Relaxed structures from a DFT study of these cases:
- Ag in place of one Al atom in the top plane of the Al/Ir-terminated IrAl(110) surface
- Ag in place of one Al atom 2.2 Å below the Al/Ir-terminated IrAl(110) surface
- Ag in place of one Al atom 4.4 Å below the Al/Ir-terminated IrAl(110) surface

They can include metastable forms, forms that only their symmetry keeps from distorting, and reference structures, such as a clean host or a free molecule. Many lattices were held, and may come from another functional. Learned potentials proposed many of the starting structures, and made any amorphous part.

A slab (24 Al and 24 Ir atoms), relaxed in rev-vdW-DF2 with the first 16 atoms held:
48
Lattice="7.3646 0 0 -2.4549 6.9434 0 0 0 24.1" pbc="T T F"
Al 3.682 0 5.5
Ir 6.137 0.868 5.5
Al 1.227 1.736 5.5
Ir 3.682 2.604 5.5
Al -1.227 3.472 5.5
Ir 1.227 4.34 5.5
Al 3.682 5.207 5.5
Ir -1.227 6.075 5.5
Al 0 0 7.626
Ir 2.455 0.868 7.626
Al 4.91 1.736 7.626
Ir 0 2.604 7.626
Al 2.455 3.472 7.626
Ir 4.91 4.34 7.626
Al 0 5.207 7.626
Ir 2.455 6.075 7.626
Al 1.227 1.734 9.739
Al 6.137 3.47 9.739
Al 3.682 5.206 9.739
Al 1.227 6.942 9.739
Ir 6.137 0.866 9.75
Ir 3.682 2.602 9.751
Ir 1.227 4.338 9.751
Ir -1.228 6.074 9.751
Ir 2.455 0.865 11.858
Al 4.91 1.733 11.891
Ir 0 2.601 11.858
Al 2.455 3.469 11.892
Ir 4.909 4.337 11.858
Al 0 5.205 11.892
Ir 2.455 6.073 11.858
Al 4.91 6.941 11.892
Ir 6.137 0.865 13.944
Ir 3.682 2.601 13.944
Ir 1.228 4.337 13.944
Ir -1.227 6.073 13.944
Al 1.227 1.733 14.04
Al 6.137 3.469 14.04
Al 3.682 5.205 14.04
Al 1.227 6.941 14.04
Ir 2.454 0.865 16.031
Ir 0 2.601 16.031
Ir 4.909 4.337 16.031
Ir 2.454 6.073 16.031
Al 4.909 1.733 16.285
Al 2.454 3.469 16.285
Al -0.001 5.205 16.285
Al 4.909 6.94 16.285

A slab (1 Ag, 23 Al and 24 Ir atoms), relaxed in rev-vdW-DF2 with the first 16 atoms held:
48
Lattice="7.3646 0 0 -2.4549 6.9434 0 0 0 24.1" pbc="T T F"
Al 3.682 0 5.5
Ir 6.137 0.868 5.5
Al 1.227 1.736 5.5
Ir 3.682 2.604 5.5
Al -1.227 3.472 5.5
Ir 1.227 4.34 5.5
Al 3.682 5.207 5.5
Ir -1.227 6.075 5.5
Al 0 0 7.626
Ir 2.455 0.868 7.626
Al 4.91 1.736 7.626
Ir 0 2.604 7.626
Al 2.455 3.472 7.626
Ir 4.91 4.34 7.626
Al 0 5.207 7.626
Ir 2.455 6.075 7.626
Ir 6.135 0.867 9.748
Al 1.226 1.734 9.737
Ir 3.681 2.602 9.749
Al 6.136 3.47 9.741
Ir 1.226 4.338 9.749
Al 3.681 5.207 9.737
Ir -1.227 6.073 9.748
Al 1.226 6.942 9.741
Ir 2.448 0.864 11.85
Al 4.894 1.744 11.903
Ir -0.002 2.596 11.85
Al 2.453 3.47 11.896
Ir 4.909 4.344 11.85
Al 0.013 5.196 11.903
Ir 2.459 6.076 11.85
Al 4.908 6.942 11.894
Ir 6.129 0.871 13.928
Ir -1.222 6.069 13.928
Al 1.23 1.74 14.043
Ir 3.674 2.606 13.955
Al 6.136 3.47 14.014
Ir 1.232 4.333 13.955
Al 3.677 5.2 14.043
Al 1.226 6.942 14.014
Ir 2.426 0.789 16.01
Ir -0.065 2.55 16.01
Ir 4.975 4.391 16.009
Ir 2.481 6.154 16.009
Al 4.909 6.942 16.25
Al 4.854 1.774 16.252
Al 0.054 5.168 16.252
Ag 2.455 3.472 16.666

A slab (1 Ag, 23 Al and 24 Ir atoms), relaxed in rev-vdW-DF2 with the first 16 atoms held:
48
Lattice="7.3646 0 0 -2.4549 6.9434 0 0 0 24.1" pbc="T T F"
Al 3.682 0 5.5
Ir 6.137 0.868 5.5
Al 1.227 1.736 5.5
Ir 3.682 2.604 5.5
Al -1.227 3.472 5.5
Ir 1.227 4.34 5.5
Al 3.682 5.207 5.5
Ir -1.227 6.075 5.5
Al 0 0 7.626
Ir 2.455 0.868 7.626
Al 4.91 1.736 7.626
Ir 0 2.604 7.626
Al 2.455 3.472 7.626
Ir 4.91 4.34 7.626
Al 0 5.207 7.626
Ir 2.455 6.075 7.626
Ir 6.131 0.866 9.742
Al 1.231 1.732 9.741
Ir 3.683 2.597 9.742
Al -1.228 3.471 9.744
Ir 1.227 4.346 9.742
Al 3.678 5.209 9.741
Ir -1.221 6.076 9.742
Al 3.682 -0.001 9.752
Ir 0.033 2.579 11.819
Ir 4.876 4.362 11.819
Ir 2.463 0.86 11.854
Al 4.918 1.747 11.93
Al 2.454 3.47 11.89
Al -0.009 5.194 11.929
Ir 2.446 6.08 11.854
Al 4.909 6.942 11.89
Ir 6.136 0.797 13.971
Ir 3.616 2.579 13.971
Ag 6.137 3.47 14.045
Ir 1.293 4.362 13.971
Ir -1.227 6.144 13.971
Al 1.205 1.75 14.068
Al 3.704 5.19 14.068
Al 1.227 6.942 14.065
Ir 2.463 0.86 16.09
Ir 0.073 2.549 16.146
Ir 4.836 4.389 16.146
Ir 2.447 6.079 16.09
Al 4.923 1.753 16.262
Al -0.014 5.186 16.262
Al 2.454 3.47 16.356
Al 4.91 6.941 16.355

A slab (1 Ag, 23 Al and 24 Ir atoms), relaxed in rev-vdW-DF2 with the first 16 atoms held:
48
Lattice="7.3646 0 0 -2.4549 6.9434 0 0 0 24.1" pbc="T T F"
Al 3.682 0 5.5
Ir 6.137 0.868 5.5
Al 1.227 1.736 5.5
Ir 3.682 2.604 5.5
Al -1.227 3.472 5.5
Ir 1.227 4.34 5.5
Al 3.682 5.207 5.5
Ir -1.227 6.075 5.5
Al 0 0 7.626
Ir 2.455 0.868 7.626
Al 4.91 1.736 7.626
Ir 0 2.604 7.626
Al 2.455 3.472 7.626
Ir 4.91 4.34 7.626
Al 0 5.207 7.626
Ir 2.455 6.075 7.626
Ir 6.1 0.894 9.693
Ir 3.671 2.611 9.74
Ir 1.238 4.332 9.74
Ir -1.19 6.048 9.693
Al 3.682 0 9.756
Al 1.216 1.72 9.784
Al -1.228 3.471 9.756
Al 3.693 5.223 9.785
Ir 2.529 0.907 11.892
Al 4.946 1.709 11.925
Ir 0.012 2.686 11.892
Al 2.454 3.471 11.92
Ir 4.898 4.256 11.892
Al -0.037 5.233 11.925
Ir 2.38 6.037 11.892
Ag -2.455 6.943 11.896
Ir 3.671 2.611 14.012
Ir 1.239 4.331 14.012
Al 3.682 0 14.082
Ir 6.095 0.897 14.075
Al 1.214 1.716 14.058
Al -1.227 3.471 14.082
Al 3.696 5.226 14.057
Ir -1.185 6.045 14.075
Ir 2.459 0.879 16.094
Ir 0.01 2.611 16.094
Ir 4.899 4.33 16.093
Ir 2.451 6.061 16.093
Al 4.906 1.736 16.314
Al 2.454 3.469 16.309
Al 0.002 5.204 16.314
Al 4.91 6.942 16.318
